Relaxed structures: P-6m2 WN(10-10) on I4/mcm Hf2Si(211)

10 cells of WN(10-10) on 2 of Hf2Si(211), with [1-21-3] along [01-1]; the film is strained by +2.8% and +2.6% in the plane and −1.7% along its normal. The learned potential PET-MAD placed the film on the substrate, for up to three pairs of terminations. DFT then relaxed up to 6 Å on each side of the interface, with the rest of the substrate held and the rest of the film rigid, and the same atoms of each slab alone.

The interface (40 Hf, 50 N, 20 Si and 50 W atoms), relaxed in r2SCAN+rVV10:
160
Lattice="-1.5258 8.1858 0 -10.5867 0 0 0 0 38.4" pbc="T T F"
Si -8.89 7.603 7.63
Si -3.596 7.603 7.63
Hf -10.139 3.167 7.998
Hf -4.846 3.167 7.998
Hf -7.586 5.221 8.265
Hf -2.293 5.221 8.265
Hf -11.593 8.109 8.35
Hf -6.3 8.109 8.35
Hf -7.553 1.966 8.701
Hf -2.26 1.966 8.701
Si -10.207 5.788 8.814
Si -4.914 5.788 8.814
Si -6.202 3.881 10.207
Si -0.908 3.881 10.207
Hf -8.836 7.619 10.433
Hf -3.542 7.619 10.433
Hf -10.091 1.545 10.737
Hf -4.798 1.545 10.737
Hf -8.85 4.382 10.871
Hf -3.557 4.382 10.871
Hf -11.596 6.471 11.187
Hf -6.302 6.471 11.187
Si -7.444 2.035 11.471
Si -2.151 2.035 11.471
Si -8.703 0.177 12.731
Si -3.41 0.177 12.731
Hf -6.063 3.922 12.969
Hf -0.77 3.922 12.969
Hf -8.838 6.015 13.289
Hf -3.545 6.015 13.289
Hf -6.056 0.665 13.445
Hf -0.763 0.665 13.445
Hf -8.831 2.759 13.765
Hf -3.537 2.759 13.765
Si -11.485 6.504 14.003
Si -6.191 6.504 14.003
Si -2.175 4.635 15.313
Si -7.475 4.651 15.325
Hf -8.587 0.211 15.493
Hf -3.288 0.214 15.452
Hf -6.064 2.32 15.822
Hf -0.776 2.306 15.844
Hf -10.123 5.146 16.019
Hf -4.834 5.119 16.006
Hf -2.307 7.204 16.196
Hf -7.593 7.204 16.293
Si -8.682 2.809 16.506
Si -3.394 2.805 16.522
Si -4.672 0.858 17.678
Si -9.995 0.897 17.761
Hf -2.165 4.679 18.347
Hf -7.446 4.761 18.328
Hf -4.834 6.722 18.497
Hf -7.425 1.51 18.568
Hf -2.199 1.46 18.645
Hf -10.075 6.741 18.59
Hf -4.879 3.293 18.714
Hf -10.129 3.452 18.66
Si -2.247 7.331 18.724
Si -7.441 7.45 18.941
N -8.674 5.622 20.34
N -3.693 2.391 20.413
N -6.166 4.07 20.365
N -2.099 4.851 20.513
N -1.325 0.858 20.599
N -7.816 1.588 20.617
N -4.561 6.513 20.582
N -10.948 7.279 20.57
N -6.98 8.081 20.568
N -10.208 3.212 20.684
W -8.175 3.647 21.213
W -6.562 6.036 21.237
W -2.47 6.898 21.217
W -3.335 0.374 21.291
W -5.796 1.991 21.284
W -1.692 2.849 21.266
W -4.101 4.451 21.25
W -10.649 5.262 21.252
W -9.018 7.72 21.313
W -9.88 1.182 21.37
N -6.614 0.763 22.93
N -2.507 1.669 22.911
N -8.942 2.497 22.929
N -4.913 3.247 22.863
N -0.863 4.062 22.931
N -7.379 4.848 22.866
N -3.288 5.702 22.914
N -9.812 6.466 22.904
N -5.776 7.247 22.885
N -1.721 8.019 22.874
W -8.735 0.417 23.607
W -4.532 1.171 23.606
W -0.421 1.968 23.617
W -5.321 5.256 23.63
W -3.746 7.752 23.631
W -6.94 2.8 23.668
W -2.923 3.673 23.67
W -9.421 4.472 23.651
W -1.242 6.073 23.67
W -7.773 6.908 23.671
N -1.314 0.777 25.285
N -7.819 1.596 25.285
N -3.737 2.414 25.285
N -10.241 3.233 25.285
N -6.159 4.051 25.285
N -2.077 4.87 25.285
N -8.582 5.689 25.285
N -4.5 6.507 25.285
N -11.004 7.326 25.285
N -6.922 8.144 25.285
W -3.355 0.368 26.084
W -9.86 1.187 26.084
W -5.778 2.005 26.084
W -1.696 2.824 26.084
W -8.2 3.643 26.084
W -4.118 4.461 26.084
W -10.623 5.28 26.084
W -6.541 6.098 26.084
W -2.459 6.917 26.084
W -8.963 7.735 26.084
N -6.607 0.783 27.692
N -2.525 1.602 27.692
N -9.03 2.42 27.692
N -4.947 3.239 27.692
N -0.865 4.058 27.692
N -7.37 4.876 27.692
N -3.288 5.695 27.692
N -9.793 6.513 27.692
N -5.71 7.332 27.692
N -1.628 8.15 27.692
W -8.649 0.376 28.529
W -4.567 1.195 28.529
W -0.485 2.013 28.529
W -6.99 2.832 28.529
W -2.908 3.65 28.529
W -9.412 4.469 28.529
W -5.33 5.287 28.529
W -1.248 6.106 28.529
W -7.753 6.925 28.529
W -3.67 7.743 28.529
N -1.31 0.787 30.165
N -7.814 1.606 30.165
N -3.732 2.425 30.165
N -10.237 3.243 30.165
N -6.155 4.062 30.165
N -2.072 4.88 30.165
N -8.577 5.699 30.165
N -4.495 6.517 30.165
N -11 7.336 30.165
N -6.917 8.155 30.165
W -3.352 0.375 30.814
W -9.857 1.194 30.814
W -5.775 2.012 30.814
W -1.693 2.831 30.814
W -8.197 3.65 30.814
W -4.115 4.468 30.814
W -10.62 5.287 30.814
W -6.538 6.105 30.814
W -2.456 6.924 30.814
W -8.96 7.742 30.814

The strained slab of P-6m2 WN(10-10) alone (50 N and 50 W atoms), relaxed in r2SCAN+rVV10:
100
Lattice="-1.5258 8.1858 0 -10.5867 0 0 0 0 24" pbc="T T F"
N -1.35 0.767 6.874
N -7.855 1.586 6.874
N -3.772 2.405 6.875
N -10.277 3.223 6.874
N -6.195 4.042 6.874
N -2.113 4.86 6.874
N -8.618 5.679 6.874
N -4.535 6.497 6.874
N -11.04 7.316 6.874
N -6.958 8.134 6.874
W -3.39 0.357 7.556
W -9.898 1.178 7.555
W -5.812 1.994 7.556
W -1.733 2.815 7.556
W -8.235 3.631 7.556
W -4.156 4.452 7.556
W -10.657 5.269 7.555
W -6.578 6.09 7.556
W -2.493 6.906 7.556
W -9.001 7.726 7.556
N -6.643 0.768 9.196
N -2.561 1.587 9.196
N -9.066 2.405 9.196
N -4.983 3.224 9.196
N -0.9 4.044 9.196
N -7.406 4.861 9.196
N -3.324 5.68 9.196
N -9.829 6.497 9.196
N -5.746 7.317 9.196
N -1.664 8.136 9.196
W -8.685 0.357 9.923
W -4.603 1.176 9.922
W -0.521 1.995 9.923
W -7.026 2.813 9.922
W -2.943 3.632 9.922
W -9.448 4.45 9.923
W -5.366 5.269 9.923
W -1.284 6.088 9.923
W -7.788 6.906 9.922
W -3.707 7.725 9.922
N -1.352 0.763 11.579
N -7.857 1.582 11.579
N -3.775 2.401 11.579
N -10.279 3.219 11.579
N -6.197 4.038 11.579
N -2.115 4.856 11.579
N -8.62 5.675 11.579
N -4.538 6.494 11.579
N -11.042 7.312 11.579
N -6.96 8.131 11.579
W -3.393 0.355 12.377
W -9.898 1.173 12.377
W -5.816 1.992 12.377
W -1.734 2.81 12.377
W -8.238 3.629 12.377
W -4.156 4.447 12.377
W -10.661 5.266 12.377
W -6.579 6.085 12.377
W -2.497 6.903 12.377
W -9.001 7.722 12.377
N -6.645 0.77 13.986
N -2.563 1.588 13.986
N -9.068 2.407 13.986
N -4.986 3.225 13.986
N -0.903 4.044 13.986
N -7.408 4.862 13.986
N -3.326 5.681 13.986
N -9.83 6.5 13.986
N -5.748 7.318 13.986
N -1.666 8.137 13.986
W -8.687 0.362 14.823
W -4.605 1.181 14.823
W -0.523 2 14.823
W -7.028 2.818 14.823
W -2.946 3.637 14.823
W -9.45 4.455 14.823
W -5.368 5.274 14.823
W -1.286 6.092 14.823
W -7.79 6.911 14.823
W -3.708 7.729 14.823
N -1.348 0.774 16.459
N -7.852 1.592 16.459
N -3.77 2.411 16.459
N -10.275 3.229 16.459
N -6.193 4.048 16.459
N -2.111 4.867 16.459
N -8.615 5.685 16.459
N -4.533 6.504 16.459
N -11.038 7.322 16.459
N -6.955 8.141 16.459
W -3.39 0.362 17.108
W -9.895 1.18 17.108
W -5.813 1.999 17.108
W -1.731 2.817 17.108
W -8.235 3.636 17.108
W -4.153 4.455 17.108
W -10.658 5.273 17.108
W -6.576 6.092 17.108
W -2.494 6.91 17.108
W -8.998 7.729 17.108
